Relaxed point defects in YTa7O19 (P-6c2)

Each is one defect in a periodic cell, named by the atoms that it adds and removes. Nearby atoms may have rearranged, and its site needn't be the most stable one. Unless it was free, the lattice is the bulk crystal's, which may come from another functional.

One interstitial C atom (CO114Ta42Y6, charge -2), loosely relaxed in r2SCAN:
163
Lattice="9.3167 5.379 0 0 10.758 0 0 0 19.904" pbc="T T T"
Ta 6.214 3.588 0.034
Y 3.106 5.38 0.01
Y 9.266 5.456 0.003
Y 6.279 10.752 0.026
Ta 0.036 3.523 0.064
C 8.329 7.523 0.872
O 1.707 3.853 1.115
O 7.465 6.539 1.12
O 2.526 7.419 1.109
O 4.742 9.232 1.107
O 2.054 10.252 1.109
O 8.313 10.416 1.099
O 5.616 12.77 1.108
O 7.839 14.541 1.133
O 5.158 4.828 1.153
O 3.084 5.368 2.626
O 9.297 5.416 2.594
O 6.231 10.737 2.603
O 1.728 1.789 3.028
Ta 8.251 7.16 2.98
O 0.75 8.491 3.037
O 3.923 3.15 3.089
Ta 1.989 3.706 3.102
O 0.777 5.862 3.096
Ta 2.266 7.171 3.104
O 4.603 7.163 3.079
O 6.876 8.483 3.097
Ta 5.029 9.14 3.098
Ta 1.973 10.643 3.078
Ta 8.25 10.62 3.057
O 3.919 11.162 3.054
Ta 5.393 12.52 3.109
O 7.747 12.549 3.097
Ta 8.204 14.499 3.109
O -0.001 3.553 3.238
Ta 5.062 5.17 3.165
O 3.065 8.975 3.334
O 6.217 14.297 3.343
O 6.905 5.73 3.388
O 8.686 7.001 4.933
O 2.05 4.048 4.991
O 4.683 5.102 5.039
O 2.467 6.946 4.997
O 5.156 9.45 4.993
O 1.659 10.526 4.973
O 7.893 10.509 4.978
O 5.57 12.289 5.003
O 8.328 14.769 5.003
O 0.014 3.603 6.69
O 6.197 3.58 6.656
O 3.115 8.951 6.663
Ta 8.498 7.173 6.77
Ta 1.984 10.591 6.845
Ta 8.192 10.618 6.836
O 1.538 1.786 6.884
O 3.85 3.079 6.949
Ta 1.997 3.73 6.866
Ta 5.114 5.258 6.881
O 7.006 5.819 6.879
O 0.76 5.86 6.918
Ta 2.224 7.169 6.869
O 4.708 7.176 6.927
O 0.778 8.523 6.942
O 6.996 8.503 6.892
Ta 5.115 9.111 6.855
O 3.866 11.208 6.922
Ta 5.334 12.546 6.872
O 7.778 12.56 6.922
Ta 8.184 14.502 6.864
O 0.002 0.005 7.346
O 3.107 5.382 7.368
O 6.212 10.759 7.365
O 8.734 7.416 8.842
O 1.653 3.852 8.853
O 5.168 4.877 8.856
O 2.521 7.415 8.859
O 4.755 9.237 8.852
O 2.056 10.268 8.851
O 8.265 10.268 8.852
O 5.635 12.792 8.86
O 7.855 14.624 8.86
Y 0.002 0.038 9.932
Ta 3.113 8.981 9.946
Ta 9.304 8.961 9.937
Y 3.092 5.378 9.964
Y 6.235 10.757 9.954
Ta 6.227 14.347 9.966
O 0.591 2.033 11.056
O 4.58 3.859 11.055
O 1.065 4.869 11.052
O 7.279 4.889 11.059
O 3.701 7.428 11.054
O 7.679 9.234 11.054
O 1.474 9.252 11.059
O 4.17 10.262 11.051
O 6.821 12.797 11.055
O 3.124 5.394 12.539
O 6.226 10.771 12.538
O 0.014 0.011 12.564
Ta 0.898 1.797 13.049
O 2.357 3.15 12.998
O 5.456 5.861 12.984
O 1.557 7.178 12.979
Ta 3.981 7.19 13.042
O 7.739 7.191 12.998
O 5.44 8.535 12.99
Ta 1.118 9.098 13.039
Ta 4.246 10.616 13.045
O 8.557 11.217 13.002
O 2.382 11.262 12.976
O 4.682 12.567 12.997
O 8.564 13.871 12.995
Ta 4.248 3.748 13.051
Ta 1.144 5.225 13.064
Ta 7.346 5.264 13.051
Ta 7.348 9.132 13.067
Ta 7.083 12.554 13.057
O 0.018 3.589 13.239
O 6.239 3.608 13.236
O 3.11 8.984 13.249
O 0.637 1.569 14.905
O 4.188 4.086 14.913
O 1.478 5.17 14.913
O 7.667 5.163 14.923
O 3.764 6.96 14.917
O 7.261 9.447 14.922
O 1.051 9.453 14.912
O 4.569 10.537 14.917
O 6.841 12.333 14.923
O 0.041 3.617 16.558
O 6.225 3.603 16.574
O 3.133 8.976 16.578
Ta 0.907 1.811 16.815
O 2.391 3.121 16.776
Ta 4.238 3.737 16.805
Ta 7.362 5.233 16.816
Ta 1.127 5.273 16.842
O 1.545 7.208 16.829
Ta 4.013 7.189 16.804
Ta 1.141 9.131 16.802
Ta 7.378 9.12 16.843
Ta 4.257 10.61 16.808
O 2.364 11.22 16.821
O 8.571 11.274 16.827
Ta 7.081 12.572 16.819
O 8.553 13.924 16.841
O 5.499 5.887 16.86
O 7.798 7.187 16.885
O 5.467 8.528 16.852
O 4.675 12.557 16.857
O 3.145 5.404 17.234
O 0.022 0.022 17.306
O 6.232 10.774 17.263
O 0.774 2.093 18.733
O 7.728 9.336 18.743
O 4.581 3.881 18.786
O 7.271 4.816 18.775
O 1.132 4.947 18.757
O 3.693 7.418 18.784
O 1.494 9.244 18.777
O 4.177 10.248 18.788
O 6.795 12.788 18.793
Ta 3.102 8.974 19.894

One interstitial C atom (CO114Ta42Y6, charge -1, atomic moments summing to 0.7 μB), loosely relaxed in r2SCAN:
163
Lattice="9.3167 5.379 0 0 10.758 0 0 0 19.904" pbc="T T T"
Ta 0.058 3.641 0.017
Ta 6.207 3.584 0.029
Y 3.134 5.391 0.016
Y 6.251 10.765 0.006
C 8.335 7.572 0.895
O 1.691 3.879 1.111
O 5.164 4.84 1.145
O 7.483 6.626 1.076
O 2.536 7.412 1.109
O 4.748 9.224 1.105
O 2.055 10.237 1.096
O 8.31 10.369 1.103
O 5.62 12.769 1.106
O 7.856 14.561 1.113
O 3.087 5.367 2.625
O 9.293 5.422 2.563
O 6.236 10.732 2.611
O 1.697 1.793 3.002
Ta 8.282 7.146 3.041
O 0.759 8.506 3.03
O 3.911 11.169 3.039
O 3.914 3.145 3.089
Ta 1.984 3.714 3.111
O 0.778 5.86 3.088
Ta 2.272 7.173 3.108
O 4.606 7.16 3.08
O 6.892 8.462 3.078
Ta 5.04 9.13 3.102
Ta 1.974 10.641 3.07
Ta 8.247 10.622 3.093
Ta 5.385 12.517 3.109
O 7.765 12.551 3.081
Ta 8.206 14.5 3.108
Ta 5.061 5.166 3.168
O 9.315 8.94 3.269
O 3.074 8.976 3.327
O 6.218 14.295 3.316
O 6.911 5.732 3.367
O 2.057 4.044 4.994
O 4.695 5.1 5.037
O 2.468 6.94 4.994
O 8.705 6.989 4.952
O 5.17 9.447 4.987
O 1.662 10.539 4.961
O 7.89 10.515 4.986
O 5.577 12.296 4.996
O 8.324 14.773 4.995
O 3.116 8.952 6.65
O 0.016 3.603 6.688
O 6.2 3.583 6.655
Ta 8.495 7.177 6.8
Ta 1.986 10.593 6.84
O 1.543 1.784 6.893
O 3.852 3.075 6.95
Ta 2.002 3.727 6.872
Ta 5.117 5.263 6.884
O 7.006 5.826 6.883
O 0.761 5.862 6.923
Ta 2.226 7.171 6.869
O 4.708 7.18 6.924
O 0.779 8.523 6.93
O 6.998 8.507 6.899
Ta 5.112 9.117 6.855
Ta 8.197 10.619 6.858
O 3.873 11.202 6.912
Ta 5.338 12.547 6.872
O 7.78 12.56 6.923
Ta 8.186 14.5 6.864
O 0.003 0.003 7.345
O 3.11 5.381 7.367
O 6.214 10.761 7.368
O 8.735 7.412 8.847
O 4.753 9.237 8.849
O 2.059 10.264 8.844
O 1.651 3.85 8.857
O 5.17 4.88 8.856
O 2.524 7.417 8.854
O 8.267 10.263 8.858
O 5.635 12.794 8.858
O 7.857 14.626 8.858
Y 0.005 0.028 9.939
Ta 3.114 8.982 9.943
Ta 9.311 8.954 9.945
Y 3.101 5.38 9.96
Y 6.23 10.76 9.958
Ta 6.227 14.346 9.966
O 0.588 2.034 11.069
O 4.582 3.86 11.057
O 1.062 4.871 11.053
O 7.28 4.885 11.064
O 3.699 7.428 11.053
O 7.681 9.231 11.058
O 1.469 9.25 11.056
O 4.166 10.262 11.051
O 6.817 12.798 11.057
O 3.121 5.392 12.536
O 6.221 10.769 12.538
O 0.012 0.011 12.572
O 2.35 3.148 12.998
Ta 4.241 3.744 13.049
Ta 1.136 5.225 13.043
O 5.454 5.86 12.988
O 1.552 7.174 12.981
Ta 3.979 7.188 13.037
O 7.742 7.188 13.009
O 5.441 8.53 12.993
Ta 1.115 9.095 13.03
Ta 4.239 10.618 13.043
O 8.555 11.218 12.997
O 2.375 11.263 12.983
O 4.676 12.566 12.995
O 8.561 13.87 12.995
Ta 0.89 1.795 13.065
Ta 7.341 5.258 13.051
Ta 7.343 9.127 13.059
Ta 7.079 12.553 13.055
O 6.233 3.606 13.248
O 3.106 8.982 13.247
O 0.014 3.589 13.25
O 0.648 1.573 14.936
O 4.169 4.074 14.919
O 1.482 5.153 14.908
O 7.674 5.163 14.928
O 3.76 6.958 14.916
O 1.05 9.458 14.909
O 7.266 9.451 14.924
O 4.557 10.535 14.918
O 6.834 12.33 14.922
O 0.035 3.62 16.588
O 6.218 3.603 16.576
O 3.134 8.974 16.589
Ta 0.884 1.817 16.841
O 2.373 3.113 16.83
Ta 4.228 3.727 16.804
Ta 7.356 5.235 16.811
Ta 1.132 5.285 16.799
O 1.546 7.212 16.817
Ta 4.013 7.183 16.796
Ta 1.145 9.14 16.783
Ta 7.365 9.127 16.827
Ta 4.248 10.615 16.803
O 2.343 11.206 16.847
O 8.575 11.279 16.812
Ta 7.087 12.576 16.81
O 8.555 13.928 16.837
O 5.502 5.891 16.861
O 7.806 7.189 16.892
O 5.468 8.525 16.854
O 4.653 12.557 16.858
O 3.14 5.401 17.233
O 0.019 0.017 17.339
O 6.224 10.781 17.254
O 1.129 4.949 18.749
O 7.724 9.377 18.741
O 0.719 2.062 18.805
O 4.584 3.882 18.788
O 7.276 4.802 18.773
O 3.701 7.411 18.783
O 1.475 9.216 18.788
O 4.178 10.246 18.791
O 6.792 12.786 18.789
Y 9.312 16.066 19.84
Ta 3.121 8.96 19.896

One interstitial C atom (CO114Ta42Y6, charge +1, atomic moments summing to 0.8 μB), loosely relaxed in r2SCAN:
163
Lattice="9.3167 5.379 0 0 10.758 0 0 0 19.904" pbc="T T T"
Ta 3.142 8.943 0.01
Ta 6.181 14.321 0.033
C 9.281 7.688 0.072
Ta 0.016 4.414 0.198
O 8.565 6.944 0.864
O 1.83 4.088 0.988
O 5.164 4.886 1.12
O 2.59 7.387 1.125
O 4.766 9.265 1.137
O 2.035 10.159 1.102
O 8.115 10.937 1.108
O 5.551 12.76 1.141
O 7.83 14.434 1.158
O 9.179 9.039 2.52
O 9.288 16.108 2.611
O 3.109 5.407 2.725
O 6.168 10.785 2.777
O 1.364 1.849 3.001
O 3.774 3.173 3.033
Ta 1.886 3.812 3.025
O 6.944 8.389 3.012
O 3.704 11.327 3.007
Ta 5.072 5.202 3.125
O 0.804 5.786 3.102
O 7.013 5.769 3.064
O 4.665 7.146 3.078
Ta 2.277 7.205 3.12
Ta 8.472 7.164 3.085
O 0.788 8.541 3.057
Ta 5.138 9.051 3.108
Ta 1.918 10.575 3.103
Ta 5.163 12.554 3.11
Ta 8.162 10.767 3.183
Ta 8.149 14.546 3.18
O 3.131 8.989 3.323
O 7.907 12.605 3.33
O 6.17 14.293 3.296
O 1.85 3.974 4.919
O 8.65 7.12 4.928
O 4.769 5.113 4.996
O 2.478 6.942 4.991
O 5.179 9.416 4.981
O 7.971 10.359 4.995
O 1.64 10.551 4.977
O 5.489 12.329 4.977
O 8.276 14.898 5.026
O 3.101 8.971 6.641
O 6.201 14.325 6.668
Ta 1.949 3.75 6.846
O 9.282 8.963 6.76
O 1.513 1.795 6.896
O 3.827 3.12 6.876
Ta 5.092 5.229 6.876
O 0.777 5.825 6.91
O 6.979 5.835 6.898
Ta 2.248 7.177 6.867
O 4.643 7.161 6.916
Ta 8.447 7.171 6.896
O 0.768 8.506 6.922
O 6.946 8.455 6.947
Ta 5.095 9.095 6.86
Ta 1.971 10.614 6.876
Ta 8.198 10.629 6.913
O 3.832 11.235 6.933
O 7.811 12.544 6.857
Ta 5.291 12.552 6.863
Ta 8.189 14.482 6.898
O 3.092 5.367 7.329
O 6.199 10.761 7.306
O 9.301 5.378 7.371
O 1.63 3.845 8.84
O 5.142 4.861 8.848
O 4.74 9.241 8.842
O 5.616 12.778 8.842
O 2.526 7.394 8.852
O 8.688 7.4 8.866
O 2.045 10.241 8.853
O 8.246 10.274 8.87
O 7.843 14.597 8.854
Ta 3.111 8.948 9.948
Ta 0 3.574 9.967
Ta 6.189 3.575 9.974
Y 3.102 5.364 9.966
Y 6.2 10.752 9.99
Y 9.306 16.123 9.969
O 0.616 2.027 11.043
O 1.461 9.203 11.045
O 4.564 3.844 11.068
O 1.056 4.875 11.052
O 7.256 4.857 11.054
O 3.698 7.402 11.067
O 7.687 9.21 11.076
O 4.157 10.228 11.062
O 6.785 12.778 11.058
O 0.005 10.744 12.526
O 3.115 5.377 12.578
O 6.21 10.745 12.555
Ta 0.848 1.777 13.034
O 2.335 3.103 12.973
Ta 1.118 5.218 13.038
O 5.479 5.856 12.99
O 1.497 7.152 13.018
O 7.797 7.163 13.021
O 5.467 8.501 13.032
Ta 1.114 9.073 13.014
Ta 4.211 10.597 13.042
O 2.34 11.216 13.001
O 8.531 11.192 13.023
O 4.657 12.536 12.991
O 8.525 13.882 12.989
Ta 4.203 3.702 13.071
Ta 7.342 5.216 13.055
Ta 4.013 7.159 13.053
Ta 7.35 9.113 13.075
Ta 7.055 12.545 13.052
O 0.019 3.576 13.219
O 6.2 3.587 13.288
O 3.105 8.939 13.261
O 1.425 5.06 14.932
O 7.681 5.184 14.942
O 3.803 6.902 14.934
O 1.009 9.459 14.885
O 4.575 10.499 14.912
O 6.821 12.304 14.924
O 0.7 1.631 14.975
O 4.079 3.988 14.958
O 7.373 9.354 14.993
O 6.162 3.624 16.589
O 3.151 8.889 16.563
O 1.426 7.227 16.686
Ta 1.18 9.164 16.739
Ta 0.831 1.743 16.825
Ta 4.149 3.589 16.827
Ta 7.387 5.188 16.818
Ta 1.116 5.381 16.76
Ta 4.131 7.145 16.799
Ta 4.276 10.508 16.787
O 2.314 11.079 16.834
O 8.501 11.193 16.778
O 4.71 12.474 16.829
Ta 7.031 12.592 16.792
O 0.139 3.614 16.924
O 5.618 5.992 16.908
O 7.912 7.191 16.94
O 5.503 8.592 16.889
Ta 7.453 9.172 16.88
O 8.509 13.932 16.853
O 2.399 2.904 17.042
O 3.134 5.374 17.251
O 6.234 10.769 17.337
O 0.024 10.711 17.365
O 4.579 3.838 18.784
O 7.254 4.783 18.832
O 1.056 5.358 18.833
O 3.777 7.421 18.766
O 1.513 9.048 18.77
O 4.114 10.258 18.796
O 6.756 12.806 18.794
O 7.759 9.469 18.916
O 0.616 1.678 19.052
Y 3.261 5.449 19.814
Y 6.096 10.854 19.833
Y 9.308 15.633 19.875

One interstitial C atom (CO114Ta42Y6, charge +3, atomic moments summing to 0.8 μB), loosely relaxed in r2SCAN:
163
Lattice="9.3167 5.379 0 0 10.758 0 0 0 19.904" pbc="T T T"
C 9.216 7.595 0.021
Ta 3.145 8.935 0.003
Ta 6.174 14.315 0.032
Y 9.315 15.536 0.005
Ta 0.006 4.535 0.21
O 8.412 6.986 0.766
O 1.763 4.017 0.942
O 5.179 4.889 1.117
O 2.568 7.397 1.116
O 4.761 9.248 1.141
O 2.042 10.165 1.08
O 8.194 11.108 1.078
O 5.512 12.762 1.138
O 7.825 14.39 1.16
O 9.265 5.384 2.515
O 9.11 9.059 2.487
O 3.084 5.392 2.636
O 6.195 10.774 2.711
O 1.32 1.869 2.982
O 3.764 3.204 3.042
Ta 1.848 3.82 3.026
O 6.893 8.3 3.002
O 0.796 8.592 3.047
O 3.67 11.346 2.986
Ta 5.038 5.166 3.133
O 7.008 5.738 3.086
O 0.815 5.779 3.081
O 4.595 7.126 3.088
Ta 2.296 7.215 3.118
Ta 8.452 7.164 3.132
Ta 5.14 9.024 3.106
Ta 1.892 10.565 3.098
Ta 5.122 12.545 3.105
Ta 8.169 10.836 3.203
Ta 8.133 14.587 3.19
O 3.128 9.005 3.326
O 6.162 14.274 3.287
O 7.942 12.644 3.391
O 1.827 3.965 4.904
O 8.633 7.124 4.942
O 4.743 5.108 4.995
O 2.458 6.923 4.981
O 5.194 9.429 4.965
O 7.972 10.353 4.982
O 1.62 10.584 4.963
O 5.483 12.308 4.96
O 8.289 14.93 5.028
O 3.09 8.972 6.602
O 6.196 14.33 6.65
Ta 1.95 3.745 6.843
O 9.281 8.961 6.757
Ta 5.081 9.109 6.849
O 7.804 12.545 6.842
Ta 5.291 12.553 6.849
O 1.511 1.795 6.905
O 3.818 3.109 6.865
Ta 5.089 5.239 6.88
O 0.77 5.826 6.904
O 6.968 5.845 6.906
Ta 2.243 7.179 6.864
O 4.633 7.169 6.905
Ta 8.432 7.178 6.929
O 0.764 8.509 6.92
Ta 1.966 10.614 6.875
Ta 8.195 10.629 6.905
O 3.836 11.222 6.924
Ta 8.184 14.48 6.897
O 6.942 8.467 6.95
O 3.088 5.365 7.325
O 6.198 10.766 7.305
O 9.294 5.38 7.38
O 1.626 3.85 8.836
O 5.136 4.853 8.846
O 2.535 7.398 8.847
O 4.73 9.246 8.833
O 2.046 10.232 8.848
O 5.616 12.78 8.835
O 8.676 7.406 8.879
O 8.249 10.28 8.868
O 7.836 14.598 8.854
Ta 0.002 3.596 9.941
Y 3.119 5.375 9.967
Ta 3.117 8.946 9.951
Y 6.186 10.761 9.972
Ta 6.188 14.322 9.974
Y 9.307 16.099 9.958
O 0.622 2.029 11.029
O 4.575 3.85 11.083
O 7.26 4.84 11.073
O 1.056 4.869 11.058
O 3.696 7.402 11.08
O 1.466 9.206 11.057
O 7.688 9.218 11.074
O 4.17 10.222 11.075
O 6.776 12.777 11.072
O 0.018 10.744 12.535
O 3.117 5.381 12.594
O 6.215 10.739 12.572
Ta 0.888 1.786 12.968
O 2.349 3.119 12.97
Ta 1.124 5.212 13.027
O 5.47 5.828 13.006
O 1.509 7.145 13.038
O 7.785 7.159 12.993
O 5.479 8.486 13.042
Ta 1.115 9.062 13.017
Ta 7.356 9.099 13.039
Ta 4.224 10.605 13.049
O 2.363 11.242 12.991
O 8.541 11.187 13.013
O 4.675 12.545 13.016
O 8.536 13.873 13
Ta 4.236 3.725 13.082
Ta 7.352 5.216 13.053
Ta 4.013 7.164 13.068
Ta 7.063 12.536 13.063
O 0.023 3.565 13.23
O 3.11 8.949 13.274
O 6.222 14.341 13.319
O 0.684 1.622 14.933
O 1.415 5.05 14.936
O 1.019 9.484 14.89
O 4.596 10.484 14.925
O 6.845 12.289 14.944
O 4.094 3.997 14.973
O 7.692 5.187 14.956
O 3.813 6.902 14.953
O 7.394 9.343 14.995
O 6.172 3.619 16.603
O 1.402 7.235 16.649
O 3.16 8.877 16.6
Ta 0.842 1.732 16.739
Ta 1.135 5.403 16.743
Ta 1.189 9.176 16.736
Ta 4.155 3.571 16.833
Ta 7.407 5.172 16.826
Ta 4.166 7.137 16.813
Ta 7.485 9.18 16.84
Ta 4.304 10.488 16.795
O 2.319 11.067 16.827
O 8.502 11.162 16.811
O 4.756 12.454 16.842
Ta 7.033 12.582 16.811
O 5.647 5.989 16.931
O 7.957 7.204 16.944
O 5.525 8.591 16.887
O 8.511 13.952 16.87
O 2.423 2.852 17.004
O 0.179 3.614 16.978
O 3.121 5.359 17.258
O 0.045 10.738 17.409
O 6.268 10.735 17.396
O 4.569 3.832 18.785
O 7.266 4.775 18.844
O 3.793 7.4 18.774
O 1.503 9.014 18.772
O 4.122 10.261 18.807
O 6.753 12.796 18.807
O 1.026 5.471 18.873
O 7.825 9.373 19.018
O 0.712 1.747 19.097
Y 3.272 5.45 19.859
Y 6.067 10.863 19.896
